Relaxed crystal structures

Au (P63/mmc), relaxed in r2SCAN+rVV10:
{"group": "P6_3/mmc", "cell": {"a": 2.872, "c": 4.831}, "sites": [["Au", "2c", "1/3", "2/3", 0.25]]}

Au (Pm-3n), relaxed in r2SCAN+rVV10:
{"group": "Pm-3n", "cell": {"a": 5.226}, "sites": [["Au", "2a", 0, 0, 0], ["Au", "6c", 0.25, 0, 0.5]]}

Au (R-3c), relaxed in r2SCAN+rVV10:
{"group": "R-3c", "cell": {"a": 7.457, "c": 15.559}, "sites": [["Au", "6b", 0, 0, 0], ["Au", "36f", 0.4298, 0.1437, -0.0031]]}

Au (P63/mmc), relaxed in r2SCAN+rVV10:
{"group": "P6_3/mmc", "cell": {"a": 2.878, "c": 9.612}, "sites": [["Au", "2a", 0, 0, 0], ["Au", "2c", "1/3", "2/3", 0.25]]}

Au (P63/mmc), relaxed in r2SCAN:
{"group": "P6_3/mmc", "cell": {"a": 2.894, "c": 9.681}, "sites": [["Au", "2a", 0, 0, 0], ["Au", "2c", "1/3", "2/3", 0.25]]}

Au (P63/mmc), relaxed in r2SCAN+rVV10:
{"group": "P6_3/mmc", "cell": {"a": 2.881, "c": 14.39}, "sites": [["Au", "2b", 0, 0, 0.25], ["Au", "4f", "1/3", "2/3", 0.0831]]}
